Relaxed crystal structures

Th2SBr2 (R-3m), relaxed in r2SCAN+rVV10:
{"group": "R-3m", "cell": {"a": 4.074, "c": 29.69}, "sites": [["Th", "6c", 0, 0, 0.3829], ["S", "3a", 0, 0, 0], ["Br", "6c", 0, 0, 0.2179]]}

Th2CBr2 (R-3m), relaxed in r2SCAN+rVV10:
{"group": "R-3m", "cell": {"a": 3.866, "c": 30.204}, "sites": [["Th", "6c", 0, 0, 0.3787], ["C", "3a", 0, 0, 0], ["Br", "6c", 0, 0, 0.2183]]}

ThOBr (P4/nmm), relaxed in r2SCAN+rVV10:
{"group": "P4/nmm", "origin": 2, "cell": {"a": 3.885, "c": 8.421}, "sites": [["Th", "2c", 0.25, 0.25, 0.166], ["O", "2a", 0.75, 0.25, 0], ["Br", "2c", 0.25, 0.25, 0.6481]]}

HfSBr (R3m), relaxed in r2SCAN+rVV10:
{"group": "R3m", "cell": {"a": 3.526, "c": 19.401}, "sites": [["Hf", "3a", 0, 0, 0], ["S", "3a", 0, 0, 0.4088], ["Br", "3a", 0, 0, 0.2362]]}

HfSBr (R3m), relaxed in optB86b-vdW:
{"group": "R3m", "cell": {"a": 3.525, "c": 19.281}, "sites": [["Hf", "3a", 0, 0, 0], ["S", "3a", 0, 0, 0.4095], ["Br", "3a", 0, 0, 0.2358]]}

Na7SBr2 (P4/mmm), relaxed in r2SCAN+rVV10:
{"group": "P4/mmm", "cell": {"a": 4.717, "c": 15.289}, "sites": [["S", "1a", 0, 0, 0], ["Na", "4i", 0, 0.5, 0.1046], ["Br", "2h", 0.5, 0.5, 0.204], ["Na", "2g", 0, 0, 0.3858], ["Na", "1d", 0.5, 0.5, 0.5]]}

NaThS2 (R-3m), relaxed in r2SCAN+rVV10:
{"group": "R-3m", "cell": {"a": 3.993, "c": 20.391}, "sites": [["Na", "3a", 0, 0, 0], ["Th", "3b", 0, 0, 0.5], ["S", "6c", 0, 0, 0.2488]]}

ThTe2S (Cmcm), relaxed in r2SCAN+rVV10:
{"group": "Cmcm", "cell": {"a": 4.32, "b": 23.923, "c": 4.329}, "sites": [["Th", "4c", 0, 0.1773, 0.25], ["S", "4c", 0, 0.2949, 0.25], ["Te", "4c", 0, 0.9242, 0.25], ["Te", "4c", 0, 0.576, 0.25]]}

ThAsS (P4/nmm), relaxed in r2SCAN+rVV10:
{"group": "P4/nmm", "origin": 2, "cell": {"a": 4.011, "c": 8.32}, "sites": [["As", "2a", 0.75, 0.25, 0], ["Th", "2c", 0.25, 0.25, 0.2794], ["S", "2c", 0.25, 0.25, 0.6324]]}

Th4As5S3 (P4mm), relaxed in r2SCAN+rVV10:
{"group": "P4mm", "cell": {"a": 4.033, "c": 16.807}, "sites": [["As", "2c", 0.5, 0, 0], ["As", "2c", 0.5, 0, 0.4943], ["Th", "1a", 0, 0, 0.1367], ["S", "1b", 0.5, 0.5, 0.1827], ["S", "1a", 0, 0, 0.3124], ["Th", "1b", 0.5, 0.5, 0.3571], ["Th", "1a", 0, 0, 0.6352], ["S", "1b", 0.5, 0.5, 0.6755], ["As", "1a", 0, 0, 0.8111], ["Th", "1b", 0.5, 0.5, 0.8573]]}

Th2As3S (Pmma), relaxed in r2SCAN+rVV10:
{"group": "Pmma", "cell": {"a": 5.714, "b": 5.729, "c": 8.506}, "sites": [["As", "4g", 0, 0.2667, 0], ["Th", "2e", 0.25, 0, 0.2754], ["As", "2e", 0.25, 0, 0.6316], ["Th", "2f", 0.25, 0.5, 0.7154], ["S", "2f", 0.25, 0.5, 0.3668]]}

Th2P3S (Pmma), relaxed in optB86b-vdW:
{"group": "Pmma", "cell": {"a": 5.593, "b": 5.584, "c": 8.285}, "sites": [["P", "4g", 0, 0.2928, 0], ["Th", "2e", 0.25, 0, 0.269], ["P", "2e", 0.25, 0, 0.6313], ["Th", "2f", 0.25, 0.5, 0.7145], ["S", "2f", 0.25, 0.5, 0.365]]}

Th2SCl2 (R-3m), relaxed in r2SCAN+rVV10:
{"group": "R-3m", "cell": {"a": 4.036, "c": 27.813}, "sites": [["Th", "6c", 0, 0, 0.3867], ["S", "3a", 0, 0, 0], ["Cl", "6c", 0, 0, 0.2165]]}
